Relaxed structures from a DFT study of the coincidence interface of Al3Sc(111) with N-terminated wurtzite AlN(000-1)

They can include metastable forms and reference structures, such as a clean host or a free molecule. Learned potentials proposed many of the starting structures, and made any amorphous part.

A slab (Al94N52Sc14), relaxed in r2SCAN with the first 26 atoms held:
160
Lattice="11.5584 0 0 -5.7792 10.0099 0 0 0 29.8041" pbc="T T F"
N 9.78 0.513 23.215
N 1.334 1.283 23.215
N 4.446 2.053 23.215
N 7.557 2.823 23.215
N -0.889 3.593 23.215
N 2.223 4.363 23.215
N 5.335 5.133 23.215
N -3.112 5.903 23.215
N 0 6.673 23.215
N 3.112 7.443 23.215
N 6.224 8.213 23.215
N -2.223 8.983 23.215
N 0.889 9.753 23.215
Al 0 0 23.804
Al 3.112 0.77 23.804
Al 6.224 1.54 23.804
Al 9.336 2.31 23.804
Al 0.889 3.08 23.804
Al 4.001 3.85 23.804
Al 7.113 4.62 23.804
Al -1.334 5.39 23.804
Al 1.778 6.16 23.804
Al 4.89 6.93 23.804
Al -3.556 7.7 23.804
Al -0.445 8.47 23.804
Al 2.667 9.24 23.804
Al 0.72 1.598 6.943
Al -0.678 4.086 6.93
Al 2.127 4.079 6.949
Al 6.496 1.61 7.004
Al 5.1 4.084 6.964
Al 7.886 4.076 6.959
Al -2.164 6.693 6.96
Al 3.612 6.678 6.958
Al -3.579 9.124 6.969
Al -0.725 9.136 6.995
Al 2.166 9.132 6.985
Al 5.027 9.129 6.965
Sc 3.609 1.619 7.148
Sc 9.389 1.623 7.133
Sc 0.73 6.607 7.086
Sc 6.502 6.612 7.122
Al 2.146 2.448 9.443
Al -0.679 2.476 9.387
Al 7.921 2.468 9.445
Al 0.722 4.921 9.412
Al 6.501 4.909 9.43
Sc -2.167 4.973 9.357
Sc 3.604 4.956 9.379
Al -3.578 7.463 9.386
Al -0.704 7.452 9.389
Al 2.178 7.465 9.389
Al 5.038 7.451 9.396
Al -2.165 9.924 9.405
Al 3.609 9.925 9.387
Al 5.07 2.463 9.462
Sc -5.047 9.932 9.517
Sc 0.71 9.968 9.654
Al 10.737 0.854 11.736
Al 9.393 3.294 11.721
Sc -2.114 8.243 11.706
Sc 3.645 8.296 11.734
Sc 0.702 3.252 11.829
Al 3.57 3.33 11.798
Al 5.059 5.731 11.816
Sc 6.492 3.261 11.857
Al -0.696 5.733 11.886
Al 2.154 5.74 11.888
Al 0.786 8.124 11.908
Al 6.524 8.198 11.875
Al 2.097 0.728 11.996
Al 4.902 0.822 12.011
Al 8.006 0.838 11.983
Al 7.944 5.757 11.976
Al 4.661 7.244 13.977
Al -3.387 7.872 14.021
Al -0.625 8.803 14.019
Al 2.369 9.092 14.028
Al -5.586 9.917 13.954
Al 6.418 1.393 14.088
Sc 2.77 2.518 14.492
Sc 8.868 4.096 14.452
N 4.882 6.904 15.818
N 11.54 0.01 15.856
N 3.109 0.87 15.95
N 9.338 2.415 15.877
N 1.033 3.039 15.864
N 3.962 3.752 15.882
N 7.219 4.583 15.892
N -1.41 5.306 15.861
N -3.57 7.726 15.903
N -0.5 8.484 15.908
N 2.645 9.238 15.916
N 6.257 1.532 15.993
N 1.749 6.168 16.169
Al 9.746 0.585 16.345
Al 5.361 5.046 16.268
Al -0.757 3.573 16.408
Al -0.044 6.618 16.352
Al 3.07 7.412 16.445
Al 6.194 8.203 16.403
Al -2.251 9.063 16.429
Al 1.314 1.269 16.494
Al 4.505 2.045 16.543
Al 7.571 2.81 16.519
Al 2.232 4.42 16.479
Al -3.111 5.932 16.486
Al 0.872 9.722 16.459
N 9.778 0.53 18.292
N -0.846 3.591 18.337
N 5.339 5.125 18.258
N -0.067 6.684 18.327
N 6.214 8.212 18.312
N -2.244 9.003 18.342
N 1.313 1.264 18.383
N 4.473 2.045 18.42
N 7.566 2.817 18.402
N 2.241 4.333 18.396
N -3.124 5.924 18.373
N 3.151 7.471 18.357
N 0.885 9.735 18.366
Al 1.756 6.173 18.73
Al 9.366 2.318 18.849
Al 7.098 4.628 18.845
Al 4.897 6.91 18.843
Al 3.106 0.774 18.878
Al 6.244 1.519 18.905
Al 0.907 3.077 18.886
Al 4.018 3.861 18.86
Al -1.335 5.388 18.85
Al -3.567 7.718 18.869
Al -0.467 8.456 18.859
Al 2.682 9.246 18.851
Al 5.751 9.999 18.862
N 1.77 6.169 20.729
N 3.108 0.772 20.789
N 6.233 1.532 20.804
N 9.348 2.309 20.772
N 0.892 3.076 20.795
N 4.015 3.859 20.781
N 7.108 4.624 20.77
N -1.339 5.382 20.774
N 4.899 6.919 20.764
N -3.564 7.708 20.779
N -0.454 8.471 20.779
N 2.672 9.246 20.772
N 5.768 10.001 20.775
Al 9.777 0.514 21.294
Al 1.329 1.28 21.29
Al 4.448 2.058 21.286
Al 7.566 2.826 21.28
Al -0.884 3.594 21.29
Al 2.225 4.382 21.262
Al 5.339 5.133 21.296
Al -3.113 5.904 21.28
Al 0.005 6.668 21.268
Al 3.105 7.435 21.258
Al 6.217 8.208 21.292
Al -2.225 8.986 21.293
Al 0.891 9.743 21.289

A slab (Al97N52Sc15), relaxed in r2SCAN with the first 26 atoms held:
164
Lattice="11.5584 0 0 -5.7792 10.0099 0 0 0 29.8041" pbc="T T F"
N 4.89 0.257 23.215
N 8.002 1.027 23.215
N -0.445 1.797 23.215
N 2.667 2.567 23.215
N 5.779 3.337 23.215
N 8.891 4.107 23.215
N 0.445 4.877 23.215
N 3.556 5.647 23.215
N 6.668 6.417 23.215
N -1.778 7.187 23.215
N 1.334 7.957 23.215
N 4.446 8.727 23.215
N -4.001 9.497 23.215
Al 0 0 23.804
Al 3.112 0.77 23.804
Al 6.224 1.54 23.804
Al 9.336 2.31 23.804
Al 0.889 3.08 23.804
Al 4.001 3.85 23.804
Al 7.113 4.62 23.804
Al -1.334 5.39 23.804
Al 1.778 6.16 23.804
Al 4.89 6.93 23.804
Al -3.556 7.7 23.804
Al -0.445 8.47 23.804
Al 2.667 9.24 23.804
Al 0.614 0.311 6.709
Al 6.361 0.32 6.713
Al -0.796 2.791 6.656
Al 7.757 2.801 6.661
Al -2.3 5.458 6.726
Sc 9.254 0.316 6.833
Al 2.033 2.818 6.776
Al 4.931 2.832 6.789
Al 3.482 5.383 6.794
Al 2.043 7.83 6.761
Al 4.921 7.831 6.752
Al -3.757 7.861 6.773
Al -0.854 7.851 6.765
Sc 3.49 0.333 6.941
Sc 0.583 5.343 6.909
Sc 6.377 5.35 6.935
Al 10.766 1.208 9.042
Sc 9.263 3.718 9.02
Al 7.701 1.222 9.071
Al 2.016 1.181 9.201
Al 4.941 1.218 9.245
Al 0.586 3.644 9.197
Al 6.374 3.667 9.227
Al -0.889 6.203 9.217
Al 2.035 6.204 9.22
Al 4.879 6.237 9.212
Al 7.83 6.223 9.229
Al 3.448 8.692 9.222
Sc 3.466 3.715 9.332
Al -2.309 8.655 9.251
Sc 0.569 8.672 9.318
Sc 6.334 8.708 9.356
Al 9.226 1.905 11.109
Al 5.14 4.659 11.501
Sc 0.582 1.894 11.62
Al 3.493 1.976 11.578
Al -0.841 4.388 11.558
Al 7.952 4.442 11.566
Al 0.548 6.923 11.636
Al -3.752 9.479 11.618
Al 1.972 9.633 11.615
Al 1.904 4.51 11.681
Sc -2.252 7.005 11.71
Sc 3.397 6.982 11.667
Al 6.401 7.016 11.713
Al -0.841 9.56 11.679
Sc 6.345 2.1 11.779
Al 4.732 9.53 11.829
Sc 9.432 2.426 13.731
Sc 3.821 3.849 13.814
Sc 3.297 0.517 13.889
Al 6.824 4.745 13.945
Al -0.508 8.191 13.946
Al 2.793 8.832 13.921
Al 0.33 0.159 14
Al 0.743 3.355 14.011
Al -1.115 5.478 14.017
Al 1.718 6.079 14.003
Al 4.944 6.77 14.018
Al -3.726 7.778 14.024
N 9.335 2.315 15.845
N 2.694 9.211 15.807
N 0.005 0.032 15.912
N 3.985 3.84 15.916
N 7.105 4.606 15.87
N -1.359 5.405 15.947
N 4.891 6.94 15.945
N -0.457 8.446 15.872
N 3.135 0.762 15.968
N 0.892 3.105 15.951
N 1.796 6.174 15.95
N -3.583 7.687 15.952
N 6.223 1.523 16.087
Al 7.98 1.026 16.366
Al -0.454 1.822 16.421
Al 5.777 3.286 16.416
Al 8.872 4.1 16.41
Al 0.44 4.898 16.441
Al 3.561 5.639 16.448
Al 6.661 6.396 16.442
Al -1.805 7.186 16.445
Al 1.337 7.962 16.414
Al 4.464 8.741 16.421
Al -3.998 9.502 16.441
Al 4.935 0.263 16.461
Al 2.664 2.556 16.452
N 8.046 1.005 18.317
N -0.444 1.806 18.338
N 8.882 4.099 18.331
N 1.335 7.973 18.328
N 4.448 8.732 18.332
N 4.878 0.22 18.376
N 2.666 2.567 18.363
N 5.775 3.362 18.353
N 0.44 4.89 18.356
N 3.556 5.65 18.356
N 6.668 6.408 18.353
N -1.784 7.189 18.354
N -4.013 9.494 18.355
Al 6.238 1.534 18.766
Al -0.004 0.009 18.861
Al 3.112 0.762 18.857
Al 9.335 2.302 18.851
Al 0.888 3.088 18.858
Al 4.006 3.851 18.862
Al 7.108 4.614 18.868
Al -1.344 5.386 18.855
Al 1.778 6.17 18.856
Al 4.891 6.932 18.858
Al -3.563 7.7 18.865
Al -0.446 8.462 18.879
Al 2.675 9.245 18.866
N 6.231 1.538 20.738
N 11.555 0.003 20.776
N 3.11 0.769 20.778
N 9.335 2.311 20.772
N 0.886 3.082 20.776
N 4 3.851 20.781
N 7.116 4.62 20.782
N -1.339 5.388 20.774
N 1.778 6.164 20.774
N 4.891 6.934 20.775
N -3.559 7.7 20.78
N -0.44 8.46 20.788
N 2.669 9.237 20.778
Al 4.898 0.262 21.269
Al 7.996 1.029 21.276
Al -0.447 1.8 21.287
Al 2.667 2.566 21.283
Al 5.782 3.326 21.272
Al 8.89 4.104 21.288
Al 0.443 4.879 21.283
Al 3.557 5.646 21.285
Al 6.668 6.415 21.288
Al -1.78 7.184 21.289
Al 1.336 7.956 21.294
Al 4.446 8.728 21.29
Al -4.001 9.499 21.286

A slab (Al100N52Sc16), relaxed in r2SCAN with the first 26 atoms held:
168
Lattice="11.5584 0 0 -5.7792 10.0099 0 0 0 29.8041" pbc="T T F"
N 9.78 0.513 23.215
N 1.334 1.283 23.215
N 4.446 2.053 23.215
N 7.557 2.823 23.215
N -0.889 3.593 23.215
N 2.223 4.363 23.215
N 5.335 5.133 23.215
N -3.112 5.903 23.215
N 0 6.673 23.215
N 3.112 7.443 23.215
N 6.224 8.213 23.215
N -2.223 8.983 23.215
N 0.889 9.753 23.215
Al 0 0 23.804
Al 3.112 0.77 23.804
Al 6.224 1.54 23.804
Al 9.336 2.31 23.804
Al 0.889 3.08 23.804
Al 4.001 3.85 23.804
Al 7.113 4.62 23.804
Al -1.334 5.39 23.804
Al 1.778 6.16 23.804
Al 4.89 6.93 23.804
Al -3.556 7.7 23.804
Al -0.445 8.47 23.804
Al 2.667 9.24 23.804
Al 4.698 2.325 6.437
Al 7.58 2.336 6.423
Al -1.044 2.314 6.503
Al 1.775 2.319 6.508
Al -2.531 4.9 6.508
Al 3.242 4.896 6.507
Al -3.977 7.353 6.534
Al 4.695 7.352 6.528
Al -5.419 9.838 6.528
Al 0.363 9.837 6.456
Sc 6.137 4.855 6.612
Al -1.116 7.334 6.56
Al 1.829 7.341 6.554
Sc 3.26 9.851 6.632
Sc 0.358 4.846 6.722
Sc -2.535 9.842 6.661
Al 1.746 0.687 8.942
Al 4.716 0.687 8.892
Al 7.566 0.669 8.879
Al 6.147 3.172 8.853
Sc 9.058 3.186 8.947
Al 4.668 5.72 8.929
Al 7.626 5.735 8.919
Al 10.514 0.681 8.951
Al 0.362 3.162 9.033
Sc 3.236 3.191 8.957
Al -1.095 5.696 9.041
Al 1.822 5.69 9.029
Al -2.537 8.181 9.027
Al 3.251 8.172 8.985
Sc 0.341 8.161 9.051
Sc 6.139 8.191 9.148
Al 3.195 1.43 11.192
Al 9.03 1.385 11.224
Sc 6.148 1.524 11.192
Al 4.775 4.071 11.214
Al 7.593 4.101 11.185
Al 1.794 8.958 11.302
Al 1.79 3.992 11.439
Al -1.074 4.057 11.441
Sc 3.316 6.474 11.444
Al -1.087 9.062 11.423
Sc 0.313 1.499 11.492
Al 0.409 6.499 11.522
Al 6.177 6.509 11.469
Sc -2.503 6.578 11.49
Al -3.987 9.039 11.534
Al 4.652 8.991 11.513
Al 4.407 2.494 13.182
Al 7.847 2.491 13.181
Sc 6.375 4.695 13.743
Sc 3.227 0.169 13.795
Al 1.682 2.491 13.823
Al -2.34 4.876 13.774
Sc 2.859 9.692 13.793
Al 3.451 4.644 13.938
Al 1.979 7.011 13.86
Al -3.91 7.472 13.919
Al 10.206 2.29 13.964
Sc 0.369 4.839 13.977
Al 4.823 7.23 13.966
Al -0.128 8.511 13.961
Al -5.604 9.887 13.973
Al 6.108 1.072 14.252
N -1.339 5.318 15.747
N 0.94 3.098 15.81
N 1.714 6.183 15.801
N 9.451 2.275 15.915
N 3.96 3.971 15.893
N 7.046 4.624 15.895
N 4.865 6.968 15.948
N -3.565 7.676 15.872
N -0.476 8.436 15.925
N -5.739 10.002 15.946
N 3.125 0.702 15.956
N 2.707 9.294 15.99
N 6.212 1.518 16.109
Al 1.371 1.266 16.413
Al 4.403 2.084 16.368
Al 7.592 2.821 16.353
Al -0.858 3.571 16.433
Al 2.212 4.398 16.438
Al -3.137 5.872 16.369
Al -0.062 6.663 16.393
Al 3.098 7.493 16.422
Al 6.232 8.211 16.44
Al 9.833 0.511 16.488
Al 5.304 5.177 16.477
Al -2.229 8.936 16.478
Al 0.913 9.711 16.477
N 1.333 1.302 18.337
N 4.418 2.088 18.322
N 7.593 2.83 18.309
N -0.867 3.603 18.336
N 2.203 4.383 18.34
N -3.097 5.895 18.301
N -0.017 6.652 18.313
N 3.093 7.431 18.343
N 9.804 0.511 18.391
N 5.332 5.146 18.373
N 6.232 8.209 18.357
N -2.23 8.961 18.373
N 0.882 9.721 18.383
Al 3.116 0.78 18.834
Al 6.219 1.552 18.782
Al 7.124 4.61 18.832
Al 0.021 0.003 18.873
Al 9.346 2.314 18.855
Al 0.895 3.084 18.873
Al 3.99 3.861 18.859
Al -1.337 5.383 18.863
Al 1.76 6.166 18.868
Al 4.881 6.938 18.867
Al -3.558 7.678 18.87
Al -0.45 8.451 18.871
Al 2.67 9.238 18.86
N 6.223 1.547 20.74
N 0.014 0 20.785
N 3.116 0.769 20.764
N 9.341 2.315 20.774
N 0.891 3.082 20.782
N 3.994 3.856 20.776
N 7.116 4.62 20.761
N -1.336 5.388 20.774
N 1.769 6.163 20.779
N 4.884 6.936 20.78
N -3.558 7.686 20.781
N -0.447 8.459 20.782
N 2.671 9.239 20.78
Al 9.785 0.514 21.281
Al 1.344 1.283 21.291
Al 4.45 2.054 21.274
Al 7.554 2.821 21.275
Al -0.889 3.592 21.293
Al 2.222 4.367 21.294
Al 5.336 5.135 21.279
Al -3.115 5.895 21.294
Al -0.005 6.671 21.299
Al 3.108 7.447 21.292
Al 6.224 8.211 21.291
Al -2.225 8.982 21.282
Al 0.888 9.761 21.27

A slab (Al106N52Sc18), relaxed in r2SCAN with the first 26 atoms held:
176
Lattice="11.5584 0 0 -5.7792 10.0099 0 0 0 29.8041" pbc="T T F"
N 4.89 0.257 23.215
N 8.002 1.027 23.215
N -0.445 1.797 23.215
N 2.667 2.567 23.215
N 5.779 3.337 23.215
N 8.891 4.107 23.215
N 0.445 4.877 23.215
N 3.556 5.647 23.215
N 6.668 6.417 23.215
N -1.778 7.187 23.215
N 1.334 7.957 23.215
N 4.446 8.727 23.215
N -4.001 9.497 23.215
Al 0 0 23.804
Al 3.112 0.77 23.804
Al 6.224 1.54 23.804
Al 9.336 2.31 23.804
Al 0.889 3.08 23.804
Al 4.001 3.85 23.804
Al 7.113 4.62 23.804
Al -1.334 5.39 23.804
Al 1.778 6.16 23.804
Al 4.89 6.93 23.804
Al -3.556 7.7 23.804
Al -0.445 8.47 23.804
Al 2.667 9.24 23.804
Al 0.206 0.589 4.666
Al 5.976 0.582 4.68
Al 1.628 3.048 4.68
Al 4.559 3.047 4.671
Al -1.216 3.055 4.695
Al 7.407 3.054 4.689
Al -2.69 5.598 4.678
Al 3.092 5.594 4.675
Al -4.112 8.067 4.664
Al -1.265 8.066 4.679
Al 1.668 8.064 4.688
Al 4.509 8.057 4.671
Sc 8.874 0.56 4.833
Sc 0.207 5.57 4.844
Sc 5.977 5.571 4.818
Sc 3.09 0.564 4.852
Al 1.613 1.419 7.135
Al 4.581 1.424 7.115
Al 7.406 1.407 7.124
Al 10.34 1.411 7.13
Al 0.205 3.877 7.134
Al 5.982 3.875 7.115
Al -1.265 6.42 7.12
Al 1.672 6.418 7.142
Al 4.508 6.416 7.127
Al 7.443 6.426 7.102
Al -2.699 8.873 7.126
Al 3.09 8.88 7.141
Sc 3.091 3.899 7.193
Sc 8.875 3.905 7.211
Sc 0.199 8.904 7.214
Sc 5.969 8.912 7.179
Sc 0.201 2.233 9.531
Sc 6.002 2.247 9.524
Al 8.877 2.188 9.538
Al -1.211 4.747 9.545
Al 7.392 4.756 9.517
Sc -2.707 7.215 9.494
Al 5.979 7.272 9.514
Al 1.659 9.749 9.54
Al 3.124 2.176 9.569
Al 1.67 4.724 9.571
Al 4.52 4.722 9.565
Al 0.193 7.238 9.573
Sc 3.098 7.238 9.551
Al 4.557 9.738 9.596
Al -4.126 9.764 9.596
Al -1.312 9.761 9.563
Al 5.836 0.446 11.815
Al 1.872 2.946 11.849
Al -1.234 3.04 11.834
Al 7.432 3.116 11.843
Sc 0.247 5.542 11.945
Al -2.722 5.623 11.902
Sc 5.97 5.649 11.853
Al -1.403 8.111 11.859
Al 1.591 8.071 11.921
Al -4.089 8.205 11.866
Sc 8.793 0.552 11.973
Al 3.134 5.499 12.01
Al 4.565 8.138 11.98
Al 0.285 0.62 12.13
Al 4.577 3.006 12.148
Sc 3.159 0.636 13.525
Al 6.348 1.699 13.99
Al 0.596 3.248 13.979
Al -0.072 8.613 13.968
Al 9.138 2.49 14.103
Al 7.384 4.63 14.077
Al -1.437 5.044 14.094
Sc 2.982 7.404 14.389
Sc 6.235 8.292 14.414
N 3.118 0.773 15.743
N 0.878 3.086 15.842
N 4.863 7.032 15.821
N -0.442 8.483 15.847
N 6.25 1.545 15.881
N 1.871 6.243 15.923
N -3.682 7.745 15.892
N 5.811 9.916 15.938
N 9.342 2.24 15.983
N 7.104 4.634 15.97
N -1.339 5.422 15.958
N 2.666 9.125 15.954
N 4.017 3.854 16.203
Al -1.867 7.227 16.343
Al 4.869 0.286 16.367
Al 8.017 0.924 16.407
Al -0.416 1.717 16.388
Al 2.696 2.578 16.362
Al 0.509 4.948 16.369
Al 5.762 3.346 16.459
Al 8.897 4.085 16.455
Al 3.597 5.614 16.482
Al 6.631 6.408 16.469
Al 1.296 7.956 16.531
Al -3.957 9.549 16.474
Al 4.421 8.772 16.552
N 4.88 0.266 18.297
N 7.999 0.996 18.337
N -0.435 1.786 18.319
N 2.628 2.525 18.32
N 0.466 4.883 18.304
N -1.797 7.207 18.291
N 5.833 3.31 18.379
N 8.903 4.102 18.357
N 3.567 5.697 18.393
N 6.649 6.413 18.367
N 1.292 7.962 18.409
N 4.448 8.732 18.43
N -3.975 9.513 18.372
Al 4.001 3.835 18.72
Al 9.34 2.292 18.833
Al 0.886 3.077 18.838
Al -1.32 5.403 18.814
Al -3.56 7.703 18.848
Al 0.019 0.013 18.872
Al 3.118 0.786 18.878
Al 6.235 1.525 18.861
Al 7.123 4.607 18.874
Al 1.78 6.16 18.868
Al 4.89 6.935 18.917
Al -0.485 8.482 18.867
Al 2.652 9.235 18.89
N 3.998 3.843 20.726
N 0.009 0.007 20.787
N 3.121 0.774 20.787
N 6.225 1.525 20.778
N 9.338 2.303 20.763
N 0.883 3.086 20.765
N 7.12 4.621 20.787
N -1.329 5.398 20.751
N 1.772 6.157 20.785
N 4.897 6.931 20.814
N -3.557 7.699 20.771
N -0.464 8.475 20.779
N 2.662 9.238 20.798
Al 4.89 0.259 21.299
Al 8.003 1.027 21.29
Al -0.442 1.801 21.285
Al 2.672 2.58 21.269
Al 5.767 3.335 21.26
Al 8.899 4.105 21.273
Al 0.442 4.878 21.282
Al 3.558 5.629 21.269
Al 6.674 6.414 21.294
Al -1.784 7.184 21.287
Al 1.324 7.953 21.284
Al 4.448 8.731 21.29
Al -3.994 9.499 21.287

A slab (Al97N52Sc15), relaxed in r2SCAN with the first 26 atoms held:
164
Lattice="11.5584 0 0 -5.7792 10.0099 0 0 0 29.8041" pbc="T T F"
N 9.78 0.513 23.215
N 1.334 1.283 23.215
N 4.446 2.053 23.215
N 7.557 2.823 23.215
N -0.889 3.593 23.215
N 2.223 4.363 23.215
N 5.335 5.133 23.215
N -3.112 5.903 23.215
N 0 6.673 23.215
N 3.112 7.443 23.215
N 6.224 8.213 23.215
N -2.223 8.983 23.215
N 0.889 9.753 23.215
Al 0 0 23.804
Al 3.112 0.77 23.804
Al 6.224 1.54 23.804
Al 9.336 2.31 23.804
Al 0.889 3.08 23.804
Al 4.001 3.85 23.804
Al 7.113 4.62 23.804
Al -1.334 5.39 23.804
Al 1.778 6.16 23.804
Al 4.89 6.93 23.804
Al -3.556 7.7 23.804
Al -0.445 8.47 23.804
Al 2.667 9.24 23.804
Al 5.156 4.638 6.735
Al 2.081 4.652 6.725
Al 3.627 7.327 6.74
Al 0.726 2.183 6.779
Al 6.506 2.171 6.776
Al -0.728 4.704 6.758
Al 7.966 4.705 6.761
Al -2.163 7.246 6.804
Al -3.587 9.705 6.816
Al -0.737 9.703 6.804
Al 2.164 9.724 6.782
Al 5.079 9.727 6.787
Sc 9.394 2.201 6.934
Sc 0.727 7.215 6.92
Sc 3.615 2.195 6.957
Sc 6.516 7.209 6.955
Sc 3.63 5.531 9.019
Al 9.405 0.508 9.233
Al 5.062 3.027 9.234
Al 7.906 3.037 9.216
Al -0.696 3.059 9.206
Al 2.125 3.07 9.223
Al 0.727 5.53 9.183
Al 6.511 5.481 9.219
Al -0.739 8.06 9.236
Al 2.231 8.072 9.2
Al 5.055 8.057 9.226
Al 3.604 0.503 9.25
Sc -2.163 5.561 9.343
Al -3.587 8.054 9.253
Sc 0.738 0.521 9.402
Sc 6.476 0.516 9.404
Al 2.377 6.332 11.432
Al 3.601 3.889 11.539
Al 5.118 6.335 11.455
Al 7.991 1.31 11.626
Al -0.716 1.478 11.619
Al 9.299 3.856 11.576
Sc 0.648 4.039 11.634
Sc -2.169 8.889 11.644
Al 2.145 1.561 11.682
Sc 6.429 3.753 11.652
Al 7.865 6.303 11.7
Al -0.687 6.465 11.665
Al 0.849 8.753 11.678
Sc 3.746 8.868 11.695
Al 4.92 1.37 11.884
Al -5 8.763 11.878
Sc 1.235 6.729 13.825
Al 2.795 0.47 13.943
Sc 9.358 2.272 13.911
Al 11.313 0.031 13.987
Al 6.455 1.756 13.996
Al 0.769 2.665 13.986
Al 7.456 4.644 14.029
Al -1.317 5.124 13.956
Al -3.201 7.589 13.955
Al -0.517 9.057 13.966
Al 2.407 9.539 14.022
Sc 4.155 5.488 14.093
N 3.095 0.757 15.833
N 4.009 3.968 15.829
N 1.769 6.186 15.837
N 4.856 6.814 15.84
N -3.531 7.681 15.848
N 6.197 1.636 15.932
N 0.917 3.017 15.902
N -1.267 5.38 15.925
N -0.456 8.514 15.863
N 5.73 9.917 15.921
N 9.35 2.301 16.021
N 7.168 4.656 15.963
N 2.613 9.256 15.954
Al 4.399 2.149 16.33
Al 6.182 8.109 16.342
Al 1.308 1.22 16.41
Al -0.849 3.573 16.448
Al 2.222 4.37 16.363
Al -3.054 5.904 16.438
Al 3.123 7.445 16.388
Al -2.234 8.991 16.42
Al 0.858 9.817 16.436
Al 9.759 0.485 16.46
Al 7.576 2.855 16.468
Al 5.386 5.114 16.51
Al -0.001 6.698 16.451
N 1.327 1.255 18.322
N 4.411 2.07 18.284
N 2.212 4.369 18.303
N -3.082 5.914 18.348
N 0.007 6.699 18.34
N 3.113 7.443 18.319
N 6.229 8.175 18.292
N -2.23 8.987 18.322
N 0.864 9.777 18.344
N 9.78 0.494 18.364
N 7.557 2.834 18.373
N -0.868 3.596 18.356
N 5.352 5.122 18.389
Al 3.108 0.778 18.845
Al 6.195 1.566 18.846
Al 9.344 2.304 18.847
Al 0.903 3.068 18.847
Al 3.984 3.851 18.846
Al 1.787 6.161 18.846
Al 2.651 9.236 18.85
Al 5.78 9.974 18.842
Al 7.137 4.628 18.883
Al -1.313 5.392 18.868
Al 4.887 6.927 18.853
Al -3.56 7.699 18.857
Al -0.452 8.489 18.869
N 3.114 0.771 20.761
N 6.21 1.549 20.765
N 9.34 2.308 20.769
N 0.898 3.072 20.764
N 3.994 3.849 20.765
N 7.123 4.627 20.787
N -1.324 5.392 20.776
N 1.779 6.158 20.763
N 4.887 6.934 20.769
N -3.557 7.703 20.769
N -0.45 8.473 20.774
N 2.656 9.237 20.768
N 5.783 9.997 20.762
Al 9.78 0.509 21.279
Al 1.333 1.276 21.285
Al 4.44 2.058 21.293
Al 7.56 2.823 21.285
Al -0.884 3.588 21.285
Al 2.222 4.361 21.29
Al 5.334 5.134 21.283
Al -3.104 5.907 21.295
Al 0.004 6.676 21.292
Al 3.109 7.444 21.289
Al 6.222 8.209 21.294
Al -2.226 8.987 21.293
Al 0.884 9.761 21.287
